Relaxed structures: P42/nmc ZrO2(101) on P63/mmc GaS(0001)

1 cell of ZrO2(101) on 2 of GaS(0001), with [010] along [11-20]; the film is strained by −0.5% and −2.0% in the plane and +2.2% along its normal. The learned potential PET-MAD placed the film on the substrate, for up to three pairs of terminations. DFT then relaxed up to 6 Å on each side of the interface, with the rest of the substrate held and the rest of the film rigid, and the same atoms of each slab alone.

The interface (12 Ga, 28 O, 12 S and 14 Zr atoms), relaxed in r2SCAN+rVV10:
66
Lattice="3.5784 0 0 0 6.198 0 0 0 56" pbc="T T F"
S 0 2.069 6.939
S 1.789 5.168 6.939
Ga 1.789 1.036 8.02
Ga 0 4.135 8.02
Ga 1.791 1.032 10.465
Ga 0.002 4.131 10.465
S 0 2.066 11.542
S 1.789 5.165 11.542
S 1.789 1.033 14.693
S 0 4.132 14.693
Ga 0 2.066 15.766
Ga 1.789 5.165 15.766
Ga 0 2.066 18.203
Ga 1.789 5.165 18.203
S 1.789 1.033 19.277
S 0 4.132 19.277
S 0 2.066 22.428
S 1.789 5.165 22.428
Ga 1.789 1.036 23.494
Ga 0 4.129 23.507
Ga 1.786 1.036 25.925
Ga 3.576 4.125 25.951
S 3.574 2.049 27.011
S 1.787 5.177 26.982
O 1.771 3.205 29.322
O 3.571 6.027 29.529
Zr 0.003 2.017 30.215
Zr 1.781 5.078 30.18
O 1.785 1.166 30.844
O 3.565 3.903 31.073
O 1.778 5.253 32.267
O 3.573 1.788 32.507
Zr 3.571 4.014 33.135
Zr 1.784 0.93 33.157
O 1.781 3.171 33.763
O 3.569 5.885 34.041
O 1.781 1.087 35.246
O 3.569 3.75 35.562
Zr 3.571 5.998 36.114
Zr 1.779 2.935 36.199
O 1.781 5.191 36.763
O 3.569 1.649 37.069
O 1.781 3.091 38.27
O 3.569 5.754 38.586
Zr 3.571 1.804 39.138
Zr 1.779 4.94 39.223
O 1.781 0.997 39.787
O 3.569 3.654 40.093
O 1.781 5.096 41.294
O 3.569 1.56 41.61
Zr 1.779 0.746 42.247
Zr 3.571 3.809 42.162
O 1.781 3.002 42.811
O 3.569 5.658 43.117
O 1.78 0.862 44.315
O 3.57 3.567 44.602
Zr 1.78 2.723 45.218
Zr 3.572 5.815 45.206
O 1.785 4.963 45.851
O 3.564 1.482 46.103
O 1.773 2.843 47.277
O 3.577 5.558 47.509
Zr 1.801 4.712 48.128
Zr 3.567 1.669 48.197
O 1.783 0.719 48.859
O 3.549 3.535 49.065

The strained slab of P42/nmc ZrO2(101) alone (28 O and 14 Zr atoms), relaxed in r2SCAN+rVV10:
42
Lattice="3.5784 0 0 0 6.198 0 0 0 33.6" pbc="T T F"
O 1.837 3.201 6.929
O 3.564 6.024 7.129
Zr 1.79 5.061 7.793
Zr 3.515 2.01 7.858
O 1.758 1.165 8.481
O 0.01 3.9 8.699
O 1.79 5.246 9.887
O 3.554 1.785 10.135
Zr 1.766 0.921 10.783
Zr 3.565 4.011 10.762
O 1.774 3.166 11.389
O 3.57 5.88 11.665
O 1.776 1.08 12.873
O 3.565 3.743 13.188
Zr 3.566 5.991 13.741
Zr 1.774 2.929 13.825
O 1.776 5.184 14.389
O 3.564 1.643 14.695
O 1.776 3.085 15.896
O 3.565 5.747 16.212
Zr 3.566 1.798 16.765
Zr 1.774 4.933 16.849
O 1.776 0.991 17.413
O 3.564 3.647 17.719
O 1.776 5.089 18.921
O 3.565 1.554 19.236
Zr 3.566 3.802 19.789
Zr 1.774 0.74 19.873
O 1.776 2.995 20.437
O 3.564 5.652 20.743
O 1.775 0.856 21.941
O 3.566 3.561 22.229
Zr 1.775 2.716 22.844
Zr 3.567 5.809 22.832
O 1.78 4.956 23.477
O 3.559 1.476 23.729
O 1.768 2.836 24.903
O 3.573 5.552 25.136
Zr 3.562 1.662 25.823
Zr 1.796 4.706 25.754
O 1.779 0.713 26.485
O 3.544 3.528 26.691
